Relaxed surfaces of PbNd4Te3 (I4/mmm)

Miller indices refer to the conventional cell with roughly a = 6.4 Å, c = 12.8 Å. A slab's termination, or an adsorbate's site, needn't be the most stable one. Unless it was free, the lattice is the bulk crystal's, which may come from another functional.

A (001) slab (8 Nd, 2 Pb and 6 Te atoms), relaxed in r2SCAN+rVV10 with the first 8 atoms held:
16
Lattice="6.3587 0 0 0 6.3587 0 0 0 25.1189" pbc="T T F"
Te 0 0 10.992
Nd 3.179 0 10.992
Nd 0 3.179 10.992
Pb 3.179 3.179 10.992
Nd 3.179 3.179 14.127
Nd 0 0 14.225
Te 3.179 0 14.176
Te 0 3.179 14.176
Te 3.179 0 7.614
Te 0 3.179 7.614
Nd 0 0 7.995
Nd 3.179 3.179 7.983
Nd 3.179 0 17.239
Nd 0 3.179 17.239
Te 3.179 3.179 17.444
Pb 0 0 17.487

A (301) slab (40 Nd, 10 Pb and 30 Te atoms), relaxed in r2SCAN+rVV10:
80
Lattice="6.3587 0 0 0 38.7248 0 0 0 25.974" pbc="T T F"
Te 0 6.42 7.603
Nd 3.179 6.609 7.978
Te 0 28.907 8.124
Te 3.179 9.602 8.204
Nd 3.179 29.077 8.468
Nd 0 9.508 8.563
Pb 3.179 32.064 8.71
Pb 0 12.632 8.751
Nd 3.179 12.631 9.006
Nd 0 31.976 9.034
Te 3.179 15.776 9.215
Te 0 35.127 9.22
Nd 0 15.655 9.527
Nd 3.179 35.068 9.549
Te 0 18.87 9.673
Te 3.179 38.251 9.666
Nd 3.179 18.818 10.017
Nd 0 38.177 10.018
Te 0 2.607 10.205
Te 3.179 21.968 10.199
Nd 3.179 2.577 10.522
Nd 0 21.976 10.517
Pb 0 25.086 10.706
Nd 0 5.733 10.782
Pb 3.179 5.735 10.882
Nd 3.179 25.034 10.976
Nd 0 28.167 11.27
Nd 3.179 8.895 11.429
Te 3.179 28.23 11.401
Te 0 8.882 11.554
Nd 3.179 31.382 11.943
Nd 0 12.04 12.003
Te 3.179 12.05 11.993
Te 0 31.384 12.048
Te 0 15.178 12.497
Nd 3.179 15.209 12.497
Te 3.179 34.525 12.499
Nd 0 34.584 12.5
Nd 0 18.318 12.987
Pb 3.179 18.318 12.987
Pb 0 37.681 12.987
Nd 3.179 37.681 12.987
Nd 0 2.053 13.474
Te 3.179 2.111 13.475
Nd 3.179 21.427 13.477
Te 0 21.458 13.477
Te 0 5.253 13.926
Nd 3.179 5.255 14.031
Nd 0 24.597 13.971
Te 3.179 24.587 13.981
Te 0 27.754 14.42
Nd 3.179 27.742 14.545
Te 3.179 8.407 14.573
Nd 0 8.47 14.704
Nd 3.179 11.603 14.998
Pb 3.179 30.901 15.092
Nd 0 30.904 15.192
Pb 0 11.55 15.268
Nd 0 14.661 15.457
Nd 3.179 34.059 15.452
Te 3.179 14.669 15.775
Te 0 34.029 15.769
Nd 3.179 17.818 15.957
Nd 0 37.185 15.956
Te 0 17.766 16.301
Te 3.179 37.111 16.308
Nd 3.179 1.569 16.425
Nd 0 20.982 16.447
Te 0 1.509 16.754
Te 3.179 20.861 16.759
Nd 0 4.661 16.94
Nd 3.179 24.006 16.968
Pb 0 24.005 17.223
Pb 3.179 4.572 17.264
Nd 0 27.129 17.411
Nd 3.179 7.56 17.506
Te 0 7.729 17.85
Te 3.179 27.034 17.77
Nd 3.179 30.027 17.996
Te 0 30.217 18.371

A (301) slab (20 Nd, 5 Pb and 15 Te atoms), relaxed in r2SCAN+rVV10 with the first 16 atoms held:
40
Lattice="6.3587 0 0 -3.1793 19.3624 0 0 0 25.4513" pbc="T T F"
Nd 3.179 8.85 10.888
Te 0 8.898 10.896
Nd 0 12.038 11.419
Te 3.179 12.038 11.419
Te 0 15.178 11.942
Nd 3.179 15.227 11.95
Nd 0 18.318 12.464
Pb 3.179 18.318 12.464
Nd 0 2.048 12.979
Te 3.179 2.096 12.987
Te 0 5.236 13.51
Nd 3.179 5.236 13.51
Nd 0 8.424 14.04
Te 3.179 8.376 14.032
Pb 0 11.516 14.555
Nd 3.179 11.516 14.555
Te 3.179 9.517 7.679
Nd 0 9.713 7.96
Pb 0 12.711 8.156
Nd 3.179 12.629 8.43
Te 3.18 15.798 8.674
Nd 0 15.719 8.991
Te -0.002 18.917 9.159
Nd 3.178 18.846 9.496
Te 0.001 2.638 9.71
Nd 3.181 2.652 10.031
Pb 3.18 5.763 10.262
Nd 0.001 5.699 10.509
Nd 0.001 14.68 14.893
Te 3.181 14.65 15.209
Nd 3.177 17.806 15.433
Te -0.001 17.745 15.781
Nd 3.181 1.602 15.953
Te 0.001 1.483 16.261
Nd -0.002 4.632 16.494
Pb 3.178 4.629 16.76
Nd 3.178 7.752 16.999
Te 0 7.68 17.285
Nd 0 10.686 17.463
Te 3.18 10.889 17.795

A (105) slab (40 Nd, 10 Pb and 30 Te atoms), relaxed in r2SCAN+rVV10:
80
Lattice="6.3587 0 0 0 34.2484 0 0 0 27.3403" pbc="T T F"
Te 0 2.317 7.67
Nd 3.179 2.185 8.008
Te 3.179 9.372 8.207
Te 0 26.478 8.194
Nd 0 9.294 8.605
Nd 3.179 26.372 8.602
Pb 0 16.499 8.785
Pb 3.179 33.543 8.828
Nd 3.179 16.385 9.141
Nd 0 33.708 9.132
Te 0 6.405 9.412
Te 3.179 23.465 9.405
Nd 3.179 6.623 9.783
Nd 0 23.718 9.795
Te 0 30.698 10.042
Te 3.179 13.517 10.057
Nd 0 13.704 10.309
Nd 3.179 30.799 10.337
Te 0 20.691 10.607
Nd 0 3.553 10.696
Te 3.179 3.574 10.717
Nd 3.179 20.73 10.906
Nd 3.179 10.612 11.225
Nd 0 27.755 11.2
Pb 0 10.671 11.299
Pb 3.179 27.771 11.286
Nd 0 17.724 11.7
Nd 3.179 0.591 11.836
Te 3.179 17.723 11.921
Te 0 0.615 11.962
Nd 0 7.678 12.448
Nd 3.179 24.787 12.448
Te 3.179 7.73 12.636
Te 0 24.861 12.593
Nd 3.179 14.747 13.096
Nd 0 31.894 13.098
Te 0 14.839 13.157
Te 3.179 31.939 13.177
Pb 0 4.719 13.62
Nd 3.179 4.72 13.667
Nd 0 21.872 13.673
Pb 3.179 21.874 13.72
Nd 0 11.845 14.245
Te 3.179 11.753 14.184
Te 0 28.901 14.163
Nd 3.179 28.947 14.242
Te 3.179 1.731 14.748
Te 0 18.862 14.705
Nd 0 1.805 14.892
Nd 3.179 18.914 14.892
Te 0 8.869 15.42
Te 3.179 25.977 15.378
Nd 0 26.002 15.504
Nd 3.179 8.868 15.64
Pb 3.179 15.921 16.041
Nd 0 15.98 16.115
Pb 0 33.07 16.054
Nd 3.179 33.085 16.14
Nd 0 5.862 16.435
Te 0 23.018 16.624
Nd 3.179 23.039 16.645
Te 3.179 5.902 16.734
Nd 3.179 12.888 17.032
Nd 0 30.042 17.003
Te 0 13.075 17.283
Te 3.179 30.143 17.298
Nd 3.179 2.874 17.545
Nd 0 19.969 17.557
Te 0 3.127 17.936
Te 3.179 20.187 17.928
Nd 0 10.207 18.199
Nd 3.179 27.132 18.208
Pb 0 27.298 18.512
Pb 3.179 10.093 18.556
Nd 0 0.22 18.738
Nd 3.179 17.298 18.735
Te 3.179 0.114 19.146
Te 0 17.22 19.133
Nd 0 24.407 19.333
Te 3.179 24.275 19.671

A (101) slab (12 Nd, 3 Pb and 9 Te atoms), relaxed in r2SCAN+rVV10 with the first 12 atoms held:
24
Lattice="6.3587 0 0 -3.1793 7.1162 0 0 0 31.1642" pbc="T T F"
Te 0 2.855 12.027
Nd 3.179 2.855 12.027
Te 3.179 5.703 13.449
Nd 0 5.747 13.471
Nd 0 1.434 14.871
Pb 3.179 1.434 14.871
Nd 3.179 4.238 16.271
Te 0 4.282 16.293
Te 0 0.014 17.715
Nd 3.179 0.014 17.715
Te 3.179 2.862 19.138
Nd 0 2.906 19.16
Te 0 1.468 7.615
Nd 3.179 1.515 8
Pb 3.179 4.325 9.064
Nd 0 4.169 9.28
Nd 3.179 7.095 10.493
Te 0 7.088 10.627
Pb 0 5.749 20.567
Nd 3.179 5.692 20.612
Nd 3.179 1.526 21.848
Te 0 1.347 22.083
Nd 0 4.154 23.141
Te 3.179 4.237 23.551

A (101) slab (24 Nd, 6 Pb and 18 Te atoms), relaxed in r2SCAN+rVV10:
48
Lattice="6.3587 0 0 0 14.2325 0 0 0 32.5864" pbc="T T F"
Te 0 5.786 7.615
Nd 3.179 5.867 8.034
Te 0 1.429 9.027
Te 3.179 8.685 9.06
Nd 3.179 1.465 9.425
Nd 0 8.48 9.38
Pb 0 11.415 10.437
Nd 0 4.27 10.495
Pb 3.179 4.259 10.623
Nd 3.179 11.282 10.762
Nd 0 14.174 11.874
Nd 3.179 7.144 11.955
Te 0 7.08 12.091
Te 3.179 14.215 12.065
Te 0 2.853 13.404
Nd 0 9.991 13.422
Nd 3.179 2.863 13.469
Te 3.179 9.953 13.513
Te 0 12.838 14.842
Nd 0 5.742 14.914
Te 3.179 5.708 14.855
Nd 3.179 12.855 14.89
Pb 3.179 1.418 16.318
Nd 0 1.458 16.283
Nd 3.179 8.527 16.303
Pb 0 8.567 16.269
Nd 3.179 4.243 17.672
Te 0 4.277 17.732
Nd 0 11.363 17.696
Te 3.179 11.38 17.744
Te 0 0.032 19.073
Nd 0 7.122 19.117
Te 3.179 7.132 19.183
Nd 3.179 14.226 19.164
Te 3.179 2.905 20.496
Te 0 10.003 20.521
Nd 0 2.842 20.631
Nd 3.179 10.044 20.712
Nd 0 12.935 21.824
Pb 0 5.726 21.964
Nd 3.179 5.715 22.092
Pb 3.179 12.803 22.15
Nd 3.179 1.506 23.206
Nd 0 8.52 23.161
Te 0 1.3 23.527
Te 3.179 8.556 23.56
Nd 0 4.119 24.552
Te 3.179 4.199 24.971

A (105) slab (20 Nd, 5 Pb and 15 Te atoms), relaxed in r2SCAN+rVV10 with the first 16 atoms held:
40
Lattice="6.3587 0 0 -3.1793 17.1242 0 0 0 26.7493" pbc="T T F"
Nd 0 11.802 11.261
Te 3.179 11.82 11.306
Nd 0 1.783 11.897
Te 3.179 1.783 11.897
Te 0 8.869 12.488
Nd 3.179 8.887 12.534
Nd 0 15.955 13.079
Pb 3.179 15.955 13.079
Nd 0 5.899 13.625
Te 3.179 5.917 13.67
Te 0 13.004 14.261
Nd 3.179 13.004 14.261
Te 0 2.966 14.852
Nd 3.179 2.984 14.898
Nd 0 10.052 15.443
Pb 3.179 10.052 15.443
Te 3.179 3.453 7.63
Nd 0 3.341 8.011
Pb 0 10.625 8.263
Nd 3.179 10.486 8.548
Te 0 0.435 8.815
Nd 3.179 0.636 9.127
Te 3.179 7.617 9.472
Nd 0 7.774 9.654
Te 0 14.744 10.024
Nd 3.18 14.811 10.282
Nd 3.179 4.72 10.669
Pb 0 4.751 10.685
Te 3.179 0.002 16.013
Nd 3.179 17.118 16.034
Nd 3.179 7.053 16.479
Te 0 7.13 16.69
Nd 0 14.111 17.07
Te 3.179 14.284 17.341
Nd 0 4.13 17.666
Pb 3.179 4.271 17.934
Nd 3.179 11.397 18.145
Te 0 11.282 18.508
Nd 3.179 1.368 18.734
Te 0 1.237 19.066

A (102) slab (20 Nd, 5 Pb and 15 Te atoms), relaxed in r2SCAN+rVV10 with the first 16 atoms held:
40
Lattice="6.3587 0 0 0 17.9962 0 0 0 26.7676" pbc="T T F"
Nd 3.179 4.475 12.224
Te 0 0.011 12.259
Nd 3.179 0.011 12.259
Te 0 4.51 12.259
Pb 0 9.009 12.259
Nd 3.179 9.009 12.259
Te 0 13.508 12.259
Nd 3.179 13.543 12.294
Nd 0 2.298 14.543
Te 3.179 2.263 14.509
Nd 0 6.762 14.509
Te 3.179 6.762 14.509
Nd 0 11.227 14.474
Te 3.179 11.261 14.509
Nd 0 15.761 14.509
Pb 3.179 15.761 14.509
Te 0 4.598 7.65
Te 0 17.9 7.624
Nd 3.179 4.543 8.06
Nd 3.179 17.936 8.052
Nd 0 2.232 9.921
Te 3.179 11.269 9.94
Pb 3.179 2.242 10.021
Te 3.179 6.868 9.956
Te 3.179 15.616 9.952
Nd 0 6.64 10.134
Nd 0 15.902 10.093
Nd 0 11.274 10.251
Nd 3.179 0.023 16.517
Nd 3.179 4.63 16.677
Te 0 9.016 16.708
Nd 3.179 13.386 16.675
Te 0 0.009 16.829
Pb 0 4.425 16.838
Te 0 13.595 16.786
Nd 3.179 9.029 16.917
Nd 0 6.748 18.74
Nd 0 11.317 18.762
Te 3.179 6.652 19.111
Pb 3.179 11.32 19.098
